Trigonal TiWMn4 from first principles

This crystal was modelled from ZrNbMn4 (P-3m1; itself a constructed crystal) by replacing Zr by Ti, then replacing Nb by W.

Structure relaxed by PBEsol in our DFT code. Relaxed separately: the hybrid HSE06 (our DFT code), the machine-learned potential SevenNet-0 and the hybrid HSE03 (our DFT code).

Computing times, on virtual CPUs of a shared AMD EPYC server
Method | k-points | One run
PBEsol (our DFT code) | 8×8×4 | 26 s on 1 CPU
MVS (VASP) | 8×8×4 | not given
r2SCAN (GPAW) | 8×8×4 | not given
HSE06 (our DFT code) | 8×8×4 | 63 s on 8 CPUs
HSE03 (our DFT code) | 8×8×4 | 52 s on 8 CPUs
SevenNet-0 | n/a | under 1 s on 1 CPU
One run is the wall time to compute the 12-atom cell from scratch, at fixed geometry with those k-points, plus any analysis of its bands, orbitals and charges, which differs between methods.

The properties listed below are for a state with no moment on Mn. The formation energy's elemental references include antiferromagnetic fcc Mn. HSE06 tends to make a metal's bands too wide and its moments too large, so a GGA is often nearer to measurement. HSE03 tends to make a metal's bands too wide and its moments too large, so a GGA is often nearer to measurement. HSE03 is the screened hybrid HSE with about the range that was first printed for it, which is shorter than HSE06's. The density of states is a broadened average over interpolated bands, and can be 20% or more from the value at the Fermi level itself.

The crystal is trigonal (P-3m1). Its primitive cell in POSCAR format:
TiWMn4
1.0
4.6689 0 0
-2.3345 4.0434 0
0 0 7.68
Mn Ti W
8 2 2
Direct
0 0 0
0 0 0.5
0.1725 0.8275 0.7488
0.8275 0.1725 0.2512
0.1725 0.345 0.7488
0.8275 0.655 0.2512
0.655 0.8275 0.7488
0.345 0.1725 0.2512
0.3333 0.6667 0.0613
0.6667 0.3333 0.9387
0.3333 0.6667 0.4353
0.6667 0.3333 0.5647

Property | PBEsol | HSE06 | SevenNet-0 | HSE03
Formation energy (eV/atom) | −0.228 | n/a | −0.280 | n/a
Volume per atom (Å³) | 12.08 | 12.01 | 12.55 | 12.03
Bulk modulus (GPa) | n/a | n/a | 247 | n/a
Density of states within 0.4 eV of E_F (states/eV per atom) | 1.33 | 0.82 | n/a | 0.94
Highest phonon at Γ (cm⁻¹) | 352 | n/a | 314 | n/a

It has no band gap in PBEsol, and the states at the Fermi level are mainly Mn d. It has none in HSE06 or HSE03 either.

At 0 K, PBEsol finds no imaginary vibration at the zone centre.